NaSrIn3P4 (P-43m)

The formula and the starting structure were drawn at random, so another structure may well be more stable.

The geometry is from PBE (VASP, 500 eV cutoff) under symmetry constraints. Single-point runs followed with the hybrid HSEsol (VASP) and MS2 (GPAW). Values from the machine-learned potential MACE-MPA-0+D3(BJ) follow a separate relaxation.

Computing times, on virtual CPUs of a shared server
Method | k-points | One run
PBE (VASP) | 4×4×4 | not given
MS2 (GPAW) | 4×4×4 | 3.4 min on 2 CPUs
HSEsol (VASP) | 3×3×3 | not given
MACE-MPA-0+D3(BJ) | n/a | under 1 s on 1 CPU
One run is the wall time to compute the 9-atom cell from scratch, at fixed geometry with those k-points, plus any analysis of its bands, orbitals and charges, which differs between methods.

The formation energy's elemental references include orthorhombic P.

Property | Method and value
Band gap (eV) | PBE gives 0.27, HSEsol gives 0.81, MS2 gives 0.55
Formation energy (eV/atom) | PBE gives −0.303, MACE-MPA-0+D3(BJ) gives −0.266
Volume per atom (Å³) | PBE gives 28.38, MACE-MPA-0+D3(BJ) gives 27.40
Bulk modulus (GPa) | MACE-MPA-0+D3(BJ) gives 53
Shear modulus (GPa) | MACE-MPA-0+D3(BJ) gives 11
Debye temperature from elasticity (K) | MACE-MPA-0+D3(BJ) gives 185
Highest TO phonon at Γ (cm⁻¹) | PBE gives 347, MACE-MPA-0+D3(BJ) gives 367

The PBE gap is so narrow that the bands may be crossed or inverted.

At 0 K, PBE finds no imaginary vibration at the zone centre.

The crystal is cubic (P-43m). Its primitive cell in extended XYZ format, in Å:
9
Lattice="-6.3451 0 0 0 0 6.3451 0 6.3451 0" pbc="T T T"
Na -3.173 3.173 3.173
P -1.655 4.69 1.655
P -4.69 1.655 1.655
P -4.69 4.69 4.69
P -1.655 1.655 4.69
Sr 0 0 0
In -3.173 3.173 0
In -3.173 0 3.173
In 0 3.173 3.173

Sr has 4 P at 2.87 Å.